Relaxed crystal structures

Ho5Ru2Te2 (Cmce), relaxed in r2SCAN+rVV10:
{"group": "Cmce", "cell": {"a": 15.59, "b": 7.645, "c": 7.607}, "sites": [["Ho", "4a", 0, 0, 0], ["Ho", "16g", 0.1165, 0.1628, 0.339], ["Ru", "8f", 0, 0.1344, 0.6323], ["Te", "8d", 0.2109, 0, 0]]}

Pd5Bi2Te2 (P-6m2), relaxed in r2SCAN+rVV10:
{"group": "P-6m2", "cell": {"a": 8.738, "c": 5.726}, "sites": [["Pd", "1c", "1/3", "2/3", 0], ["Pd", "1f", "2/3", "1/3", 0.5], ["Pd", "2g", 0, 0, 0.2537], ["Pd", "6n", 0.5, 0.5, 0.2516], ["Bi", "3j", 0.1578, 0.8422, 0], ["Bi", "1e", "2/3", "1/3", 0], ["Te", "3k", 0.8409, 0.1591, 0.5], ["Te", "1d", "1/3", "2/3", 0.5]]}

La5Sb2Te2 (I4/mmm), relaxed in r2SCAN+rVV10:
{"group": "I4/mmm", "cell": {"a": 4.593, "c": 57.457}, "sites": [["La", "4c", 0, 0.5, 0], ["Sb", "4e", 0, 0, 0.0447], ["La", "4e", 0, 0, 0.105], ["Te", "4e", 0, 0, 0.1638], ["La", "4e", 0, 0, 0.2221], ["Sb", "4e", 0, 0, 0.2784], ["La", "4e", 0, 0, 0.3335], ["Te", "4e", 0, 0, 0.3892], ["La", "4e", 0, 0, 0.4439]]}

La2In5Te2 (I4/mmm), relaxed in r2SCAN+rVV10:
{"group": "I4/mmm", "cell": {"a": 4.516, "c": 26.299}, "sites": [["In", "2a", 0, 0, 0], ["In", "8g", 0, 0.5, 0.074], ["Te", "4e", 0, 0, 0.1988], ["La", "4e", 0, 0, 0.3252]]}

Zr2Ga5Te2 (I4/mmm), relaxed in r2SCAN+rVV10:
{"group": "I4/mmm", "cell": {"a": 3.908, "c": 24.077}, "sites": [["Ga", "2a", 0, 0, 0], ["Ga", "8g", 0, 0.5, 0.0734], ["Te", "4e", 0, 0, 0.2062], ["Zr", "4e", 0, 0, 0.3393]]}

Zr2In5Te2 (I4/mmm), relaxed in r2SCAN+rVV10:
{"group": "I4/mmm", "cell": {"a": 4.161, "c": 25.862}, "sites": [["In", "2a", 0, 0, 0], ["In", "8g", 0, 0.5, 0.0847], ["Te", "4e", 0, 0, 0.2093], ["Zr", "4e", 0, 0, 0.3282]]}

Zr2In5Te2 (I4/mmm), no spin, relaxed in r2SCAN+rVV10:
{"group": "I4/mmm", "cell": {"a": 4.106, "c": 26.887}, "sites": [["In", "2a", 0, 0, 0], ["In", "8g", 0, 0.5, 0.0881], ["Zr", "4e", 0, 0, 0.1752], ["Te", "4e", 0, 0, 0.2897]]}

Th2In5Te2 (I4/mmm), relaxed in r2SCAN+rVV10:
{"group": "I4/mmm", "cell": {"a": 4.352, "c": 27.168}, "sites": [["In", "2a", 0, 0, 0], ["In", "8g", 0, 0.5, 0.0772], ["Te", "4e", 0, 0, 0.2066], ["Th", "4e", 0, 0, 0.3297]]}

Zr2Sn5Te2 (I4/mmm), relaxed in r2SCAN:
{"group": "I4/mmm", "cell": {"a": 4.132, "c": 28.151}, "sites": [["Sn", "2a", 0, 0, 0], ["Sn", "8g", 0, 0.5, 0.0931], ["Te", "4e", 0, 0, 0.2121], ["Zr", "4e", 0, 0, 0.3223]]}

Sc2Ga5Te2 (I4/mmm), relaxed in r2SCAN:
{"group": "I4/mmm", "cell": {"a": 3.999, "c": 23.855}, "sites": [["Ga", "2a", 0, 0, 0], ["Ga", "8g", 0, 0.5, 0.0708], ["Te", "4e", 0, 0, 0.1995], ["Sc", "4e", 0, 0, 0.3367]]}

Lu5Sb2Te2 (I4/mmm), relaxed in r2SCAN+rVV10:
{"group": "I4/mmm", "cell": {"a": 4.264, "c": 53.163}, "sites": [["Lu", "4c", 0, 0.5, 0], ["Sb", "4e", 0, 0, 0.0438], ["Lu", "4e", 0, 0, 0.1007], ["Te", "4e", 0, 0, 0.1621], ["Lu", "4e", 0, 0, 0.2214], ["Sb", "4e", 0, 0, 0.2778], ["Lu", "4e", 0, 0, 0.3324], ["Te", "4e", 0, 0, 0.3893], ["Lu", "4e", 0, 0, 0.4453]]}

Pr5Sn2Te2 (I4/mmm), relaxed in r2SCAN:
{"group": "I4/mmm", "cell": {"a": 4.584, "c": 56.97}, "sites": [["Pr", "4c", 0, 0.5, 0], ["Sn", "4e", 0, 0, 0.0449], ["Pr", "4e", 0, 0, 0.1043], ["Te", "4e", 0, 0, 0.1627], ["Pr", "4e", 0, 0, 0.2215], ["Sn", "4e", 0, 0, 0.2782], ["Pr", "4e", 0, 0, 0.3324], ["Te", "4e", 0, 0, 0.3897], ["Pr", "4e", 0, 0, 0.4449]]}

Pr5Sb2Te2 (P4/nmm), relaxed in r2SCAN+rVV10:
{"group": "P4/nmm", "origin": 2, "cell": {"a": 4.536, "c": 56.674}, "sites": [["Pr", "4f", 0.75, 0.25, 0.1363], ["Te", "2c", 0.25, 0.25, 0.0245], ["Pr", "2c", 0.25, 0.25, 0.0798], ["Pr", "2c", 0.25, 0.25, 0.1923], ["Sb", "2c", 0.25, 0.25, 0.2463], ["Pr", "2c", 0.25, 0.25, 0.3017], ["Te", "2c", 0.25, 0.25, 0.3594], ["Pr", "2c", 0.25, 0.25, 0.4166], ["Te", "2c", 0.25, 0.25, 0.4728], ["Pr", "2c", 0.25, 0.25, 0.5297], ["Te", "2c", 0.25, 0.25, 0.586], ["Pr", "2c", 0.25, 0.25, 0.6434], ["Sb", "2c", 0.25, 0.25, 0.6984], ["Pr", "2c", 0.25, 0.25, 0.7548], ["Sb", "2c", 0.25, 0.25, 0.8188], ["Sb", "2c", 0.25, 0.25, 0.9081], ["Pr", "2c", 0.25, 0.25, 0.967]]}
